Relaxed structures: In0.5625Al0.125Ga0.3125As/GaAs0.4375Sb0.5625 on InP(110)

Each layer is strained to the substrate's lattice, and an alloy is one quasirandom cell.

Bulk In0.5625Al0.125Ga0.3125As, strained in its (110) plane (2 Al, 16 As, 5 Ga and 9 In atoms), relaxed in r2SCAN+rVV10:
32
Lattice="8.3226 0 0 0 11.77 0 0 0 8.3475" pbc="T T T"
As 2.077 4.384 1.046
In 4.181 5.91 1.106
In 8.3 5.913 1.11
As 2.186 10.301 1.147
As 6.137 10.27 1.139
Ga 4.18 11.735 1.095
In 8.306 11.748 1.09
As 6.241 4.292 1.152
As 4.249 1.388 3.132
As 0.003 7.587 3.134
As 8.225 1.495 3.235
In 2.11 2.896 3.165
Ga 6.202 2.891 3.168
As 4.168 7.468 3.246
Ga 2.121 8.894 3.163
Al 6.212 8.886 3.162
As 6.13 4.413 5.106
As 2.082 10.405 5.11
As 6.243 10.376 5.118
As 2.185 4.505 5.204
Al 4.176 5.912 5.166
In 8.3 5.917 5.16
Ga 4.18 11.744 5.168
Ga 8.304 11.754 5.161
As 0.001 1.353 7.193
As 4.178 7.261 7.202
As 4.162 1.247 7.305
In 2.117 2.884 7.26
In 6.206 2.887 7.266
As 8.316 7.381 7.311
In 2.124 8.882 7.27
In 6.207 8.882 7.269

A superlattice of the two layers (4 Al, 46 As, 42 Ga, 18 In and 18 Sb atoms), relaxed in r2SCAN:
128
Lattice="8.3226 0 0 0 11.77 0 0 0 33.4568" pbc="T T T"
As 2.083 4.341 1.047
In 8.299 5.853 1.141
As 2.18 10.24 1.107
As 6.136 10.206 1.134
As 6.235 4.24 1.166
In 4.181 5.872 1.155
Ga 4.174 11.68 1.201
In 8.304 11.684 1.174
Ga 2.117 8.827 3.143
As 4.25 1.323 3.217
In 2.11 2.827 3.163
Ga 6.199 2.832 3.19
As 8.321 7.522 3.167
Al 6.212 8.823 3.172
As 8.221 1.438 3.302
As 4.168 7.413 3.298
As 6.126 4.36 5.122
As 2.08 10.338 5.107
As 6.242 10.31 5.139
As 2.184 4.439 5.211
Al 4.169 5.855 5.214
In 8.301 5.855 5.197
Ga 4.177 11.677 5.229
Ga 8.304 11.691 5.218
As 0.001 1.289 7.25
As 4.159 1.189 7.344
In 2.114 2.829 7.284
In 6.207 2.826 7.274
As 4.175 7.195 7.254
In 2.12 8.817 7.276
In 6.208 8.815 7.294
As 8.316 7.313 7.351
As 2.074 4.32 9.432
As 6.241 4.234 9.5
In 4.177 5.848 9.512
In 8.298 5.854 9.506
As 2.182 10.231 9.509
As 6.134 10.201 9.518
Ga 4.176 11.666 9.463
In 8.303 11.683 9.497
As 4.249 1.324 11.482
Ga 6.198 2.833 11.507
As 8.32 7.52 11.538
Ga 2.115 8.828 11.53
Al 6.209 8.825 11.549
As 8.218 1.431 11.648
In 2.107 2.83 11.553
As 4.165 7.405 11.658
As 6.122 4.361 13.431
As 2.081 10.34 13.47
As 6.238 10.298 13.517
Ga 4.173 11.684 13.506
As 2.181 4.442 13.598
In 8.296 5.849 13.57
Al 4.167 5.863 13.599
Ga 8.305 11.686 13.58
As 4.14 1.227 15.59
As 0.015 1.262 15.649
In 6.223 2.811 15.553
In 2.1 8.835 15.637
In 2.094 2.881 15.7
As 4.153 7.2 15.673
In 6.228 8.802 15.685
As 0.015 7.286 15.751
Ga 4.159 11.661 17.656
As 2.057 4.5 17.804
Sb 6.263 4.479 17.786
Ga 4.065 5.936 17.79
Ga 0.094 5.98 17.8
As 2.073 10.332 17.817
As 6.255 10.343 17.804
Ga 0.008 11.738 17.753
As 0.054 1.467 19.735
Sb 4.134 1.49 19.719
Ga 1.993 2.997 19.732
As 4.132 7.468 19.735
Ga 6.24 8.811 19.731
Ga 6.357 2.862 19.824
As 0.029 7.477 19.763
Ga 2.083 8.898 19.834
Ga 4.163 6.05 21.748
Ga 0.112 0.058 21.768
Ga 0.001 6.084 21.786
Ga 4.047 11.76 21.847
Sb 2.064 4.503 21.879
Sb 6.263 4.491 21.865
As 2.064 10.329 21.879
Sb 6.255 10.34 21.879
Sb 0.037 1.486 23.999
Sb 4.126 1.479 24.017
Ga 6.244 3.007 24.022
Sb 0.029 7.463 24.017
Sb 4.138 7.455 23.995
Ga 2.072 9.057 24.014
Ga 2.08 3.113 24.123
Ga 6.254 8.976 24.123
As 2.065 4.505 26.149
As 2.071 10.334 26.142
Ga 4.161 11.667 26.124
Sb 6.258 4.483 26.182
Ga 0.1 5.972 26.174
Ga 4.061 5.951 26.174
As 6.259 10.338 26.152
Ga 0.01 11.739 26.166
As 0.052 1.472 28.126
Ga 1.995 2.99 28.081
As 0.031 7.469 28.128
As 4.134 7.471 28.11
Ga 6.244 8.802 28.087
Sb 4.134 1.487 28.187
Ga 6.356 2.868 28.243
Ga 2.082 8.894 28.182
Ga 0.111 0.06 30.139
Ga 4.165 6.033 30.091
Sb 2.064 4.5 30.229
Ga 0.001 6.089 30.156
Sb 6.259 10.349 30.232
Sb 6.262 4.491 30.303
As 2.062 10.326 30.251
Ga 4.05 11.751 30.303
Sb 0.022 1.505 32.337
Sb 4.155 7.449 32.303
Ga 2.097 3.059 32.446
Sb 0.008 7.493 32.358
Ga 2.095 9.042 32.39
Sb 4.142 1.439 32.494
Ga 6.229 3.017 32.497
Ga 6.228 8.988 32.471
